Relaxed surfaces of PrIrAl6 (P4/mmm)

Miller indices refer to the conventional cell with roughly a = 4.3 Å, c = 8.4 Å. A slab's termination, or an adsorbate's site, needn't be the most stable one. Unless it was free, the lattice is the bulk crystal's, which may come from another functional.

A (102) slab (18 Al, 3 Ir and 3 Pr atoms), relaxed in RPBE with the first 8 atoms held:
24
Lattice="4.3039 0 0 0 12.1371 0 0 0 23.59" pbc="T T F"
Al 2.152 11.126 10.814
Al 2.152 8.446 11.171
Al 0 2.465 11.259
Pr 0 6.032 11.795
Ir 0 12.101 11.795
Al 0 9.6 12.331
Al 2.152 3.619 12.419
Al 2.152 0.939 12.776
Al 2.152 11.404 7.998
Al 2.152 2.01 8.228
Al 0 5.543 8.408
Ir 0 3.096 8.908
Pr 0 9.346 9.039
Al 2.152 6.912 9.059
Al 0 0.505 9.219
Al 2.152 4.262 9.737
Al 2.152 7.803 13.853
Al 0 11.56 14.371
Al 2.152 5.153 14.531
Pr 0 2.719 14.551
Ir 0 8.969 14.682
Al 0 6.522 15.182
Al 2.152 10.055 15.362
Al 2.152 0.661 15.592

A (102) slab (18 Al, 3 Ir and 3 Pr atoms), relaxed in RPBE with the first 14 atoms held:
24
Lattice="4.3039 0 0 0 12.1371 0 0 0 23.59" pbc="T T F"
Al 2.152 11.404 6.748
Al 2.152 2.01 6.978
Al 0 5.543 7.158
Ir 0 3.096 7.658
Al 2.152 6.912 7.809
Pr 0 9.346 7.789
Al 0 0.505 7.969
Al 2.152 4.262 8.487
Al 2.152 11.126 9.564
Al 2.152 8.446 9.921
Al 0 2.465 10.009
Pr 0 6.032 10.545
Ir 0 12.101 10.545
Al 0 9.6 11.081
Al 2.152 3.707 11.202
Al 2.152 0.943 11.533
Al 2.152 7.817 12.611
Al 0 11.574 13.121
Pr 0 2.734 13.304
Al 2.152 5.175 13.339
Ir 0 8.987 13.437
Al 0 6.548 13.953
Al 2.152 10.072 14.118
Al 2.152 0.675 14.346

A (102) slab with C added as an adsorbate (36 Al, 1 C, 6 Ir and 6 Pr atoms), relaxed in RPBE with the first 28 atoms held:
49
Lattice="8.6077 0 0 0 12.1371 0 0 0 23.59" pbc="T T F"
Al 2.152 11.404 6.748
Al 6.456 11.404 6.748
Al 2.152 2.01 6.978
Al 6.456 2.01 6.978
Al 0 5.543 7.158
Al 4.304 5.543 7.158
Ir 0 3.096 7.658
Ir 4.304 3.096 7.658
Al 2.152 6.912 7.809
Al 6.456 6.912 7.809
Pr 0 9.346 7.789
Pr 4.304 9.346 7.789
Al 0 0.505 7.969
Al 4.304 0.505 7.969
Al 2.152 4.262 8.487
Al 6.456 4.262 8.487
Al 2.152 11.126 9.564
Al 6.456 11.126 9.564
Al 2.152 8.446 9.921
Al 6.456 8.446 9.921
Al 0 2.465 10.009
Al 4.304 2.465 10.009
Pr 0 6.032 10.545
Pr 4.304 6.032 10.545
Ir 0 12.101 10.545
Ir 4.304 12.101 10.545
Al 0 9.6 11.081
Al 4.304 9.6 11.081
Al 2.178 3.687 11.19
Al 6.43 3.687 11.19
Al 2.164 0.918 11.554
Al 6.444 0.918 11.554
Al 2.141 7.908 12.608
Al 6.466 7.908 12.608
Al 0 11.621 13.124
Al 4.304 11.576 13.11
Pr 0 2.664 13.243
Pr 4.304 2.752 13.317
Al 1.968 5.215 13.319
Al 6.639 5.215 13.319
Ir 4.304 8.974 13.445
Ir 0 9.133 13.478
C 0 5.094 13.793
Al 4.304 6.526 14.036
Al 2.187 10.106 14.187
Al 6.42 10.106 14.187
Al 0 6.934 14.324
Al 2.179 0.698 14.388
Al 6.429 0.698 14.388

A (102) slab with C added as an adsorbate (36 Al, 1 C, 6 Ir and 6 Pr atoms), relaxed in RPBE with the first 28 atoms held:
49
Lattice="8.6077 0 0 0 12.1371 0 0 0 23.59" pbc="T T F"
Al 2.152 11.404 6.748
Al 6.456 11.404 6.748
Al 2.152 2.01 6.978
Al 6.456 2.01 6.978
Al 0 5.543 7.158
Al 4.304 5.543 7.158
Ir 0 3.096 7.658
Ir 4.304 3.096 7.658
Al 2.152 6.912 7.809
Al 6.456 6.912 7.809
Pr 0 9.346 7.789
Pr 4.304 9.346 7.789
Al 0 0.505 7.969
Al 4.304 0.505 7.969
Al 2.152 4.262 8.487
Al 6.456 4.262 8.487
Al 2.152 11.126 9.564
Al 6.456 11.126 9.564
Al 2.152 8.446 9.921
Al 6.456 8.446 9.921
Al 0 2.465 10.009
Al 4.304 2.465 10.009
Pr 0 6.032 10.545
Pr 4.304 6.032 10.545
Ir 0 12.101 10.545
Ir 4.304 12.101 10.545
Al 0 9.6 11.081
Al 4.304 9.6 11.081
Al 6.456 3.698 11.247
Al 2.152 3.764 11.18
Al 2.152 0.982 11.427
Al 6.456 0.932 11.547
Al 2.153 7.845 12.552
Al 6.457 7.813 12.62
Al 0.327 11.545 13.081
Al 3.983 11.545 13.077
Pr 0.098 2.637 13.294
Pr 4.205 2.637 13.295
Al 2.152 5.198 13.346
C 2.15 0.648 13.44
Al 6.456 5.153 13.406
Ir 0.022 9.022 13.47
Ir 4.285 9.022 13.469
Al 0.001 6.584 13.988
Al 4.303 6.583 13.988
Al 6.458 10.113 14.051
Al 6.452 0.658 14.321
Al 2.154 9.676 14.567
Al 2.182 0.157 15.336

A (102) slab with CH3 added as an adsorbate (36 Al, 1 C, 3 H, 6 Ir and 6 Pr atoms), relaxed in RPBE with the first 28 atoms held:
52
Lattice="8.6077 0 0 0 12.1371 0 0 0 23.59" pbc="T T F"
Al 2.152 11.404 6.748
Al 6.456 11.404 6.748
Al 2.152 2.01 6.978
Al 6.456 2.01 6.978
Al 0 5.543 7.158
Al 4.304 5.543 7.158
Ir 0 3.096 7.658
Ir 4.304 3.096 7.658
Al 2.152 6.912 7.809
Al 6.456 6.912 7.809
Pr 0 9.346 7.789
Pr 4.304 9.346 7.789
Al 0 0.505 7.969
Al 4.304 0.505 7.969
Al 2.152 4.262 8.487
Al 6.456 4.262 8.487
Al 2.152 11.126 9.564
Al 6.456 11.126 9.564
Al 2.152 8.446 9.921
Al 6.456 8.446 9.921
Al 0 2.465 10.009
Al 4.304 2.465 10.009
Pr 0 6.032 10.545
Pr 4.304 6.032 10.545
Ir 0 12.101 10.545
Ir 4.304 12.101 10.545
Al 0 9.6 11.081
Al 4.304 9.6 11.081
Al 2.152 3.716 11.202
Al 6.456 3.717 11.192
Al 6.456 0.938 11.536
Al 2.152 0.969 11.53
Al 2.152 7.789 12.583
Al 6.456 7.79 12.594
Al 4.335 11.531 13.111
Al 8.577 11.531 13.111
Pr 4.316 2.702 13.265
Pr 8.595 2.702 13.265
Al 2.152 5.169 13.332
Al 6.456 5.149 13.36
Ir 4.308 8.953 13.432
Ir 8.604 8.953 13.432
Al 0.006 6.527 13.976
Al 4.298 6.527 13.976
Al 2.152 9.955 14.189
Al 6.456 10.018 14.158
Al 2.152 0.536 14.301
Al 6.456 0.647 14.356
C 2.152 1.8 15.905
H 1.268 2.45 16.026
H 3.036 2.45 16.026
H 2.152 1.121 16.775

A (102) slab with CH3 added as an adsorbate (36 Al, 1 C, 3 H, 6 Ir and 6 Pr atoms), relaxed in RPBE with the first 28 atoms held:
52
Lattice="8.6077 0 0 0 12.1371 0 0 0 23.59" pbc="T T F"
Al 2.152 11.404 6.748
Al 6.456 11.404 6.748
Al 2.152 2.01 6.978
Al 6.456 2.01 6.978
Al 0 5.543 7.158
Al 4.304 5.543 7.158
Ir 0 3.096 7.658
Ir 4.304 3.096 7.658
Al 2.152 6.912 7.809
Al 6.456 6.912 7.809
Pr 0 9.346 7.789
Pr 4.304 9.346 7.789
Al 0 0.505 7.969
Al 4.304 0.505 7.969
Al 2.152 4.262 8.487
Al 6.456 4.262 8.487
Al 2.152 11.126 9.564
Al 6.456 11.126 9.564
Al 2.152 8.446 9.921
Al 6.456 8.446 9.921
Al 0 2.465 10.009
Al 4.304 2.465 10.009
Pr 0 6.032 10.545
Pr 4.304 6.032 10.545
Ir 0 12.101 10.545
Ir 4.304 12.101 10.545
Al 0 9.6 11.081
Al 4.304 9.6 11.081
Al 2.161 3.708 11.188
Al 6.446 3.708 11.188
Al 2.156 0.944 11.532
Al 6.452 0.944 11.532
Al 2.128 7.791 12.643
Al 6.48 7.791 12.643
Al 0 11.582 13.12
Al 4.304 11.57 13.11
Pr 0 2.703 13.271
Pr 4.304 2.753 13.311
Al 2.107 5.173 13.31
Al 6.501 5.173 13.31
Ir 0 9.01 13.416
Ir 4.304 8.956 13.426
Al 4.304 6.485 13.903
Al 2.17 10.083 14.08
Al 6.438 10.083 14.08
Al 0 6.598 14.297
Al 2.158 0.68 14.351
Al 6.45 0.68 14.351
C 0 6.451 16.307
H 0 5.405 16.643
H 0.892 6.948 16.716
H 7.716 6.948 16.716

A (102) slab (36 Al, 6 Ir and 6 Pr atoms), relaxed in RPBE with the first 28 atoms held:
48
Lattice="8.6077 0 0 0 12.1371 0 0 0 23.59" pbc="T T F"
Al 2.152 11.404 6.748
Al 6.456 11.404 6.748
Al 2.152 2.01 6.978
Al 6.456 2.01 6.978
Al 0 5.543 7.158
Al 4.304 5.543 7.158
Ir 0 3.096 7.658
Ir 4.304 3.096 7.658
Al 2.152 6.912 7.809
Al 6.456 6.912 7.809
Pr 0 9.346 7.789
Pr 4.304 9.346 7.789
Al 0 0.505 7.969
Al 4.304 0.505 7.969
Al 2.152 4.262 8.487
Al 6.456 4.262 8.487
Al 2.152 11.126 9.564
Al 6.456 11.126 9.564
Al 2.152 8.446 9.921
Al 6.456 8.446 9.921
Al 0 2.465 10.009
Al 4.304 2.465 10.009
Pr 0 6.032 10.545
Pr 4.304 6.032 10.545
Ir 0 12.101 10.545
Ir 4.304 12.101 10.545
Al 0 9.6 11.081
Al 4.304 9.6 11.081
Al 2.152 3.711 11.205
Al 6.456 3.713 11.208
Al 2.152 0.946 11.534
Al 6.456 0.943 11.537
Al 2.152 7.802 12.599
Al 6.456 7.8 12.603
Al 0 11.55 13.119
Al 4.304 11.55 13.119
Pr 4.305 2.71 13.3
Pr 8.606 2.71 13.3
Al 2.152 5.161 13.356
Al 6.456 5.161 13.368
Ir 0 8.971 13.434
Ir 4.304 8.971 13.434
Al 0.002 6.54 13.971
Al 4.302 6.54 13.971
Al 2.152 10.036 14.146
Al 6.456 10.037 14.145
Al 2.152 0.658 14.355
Al 6.456 0.654 14.358
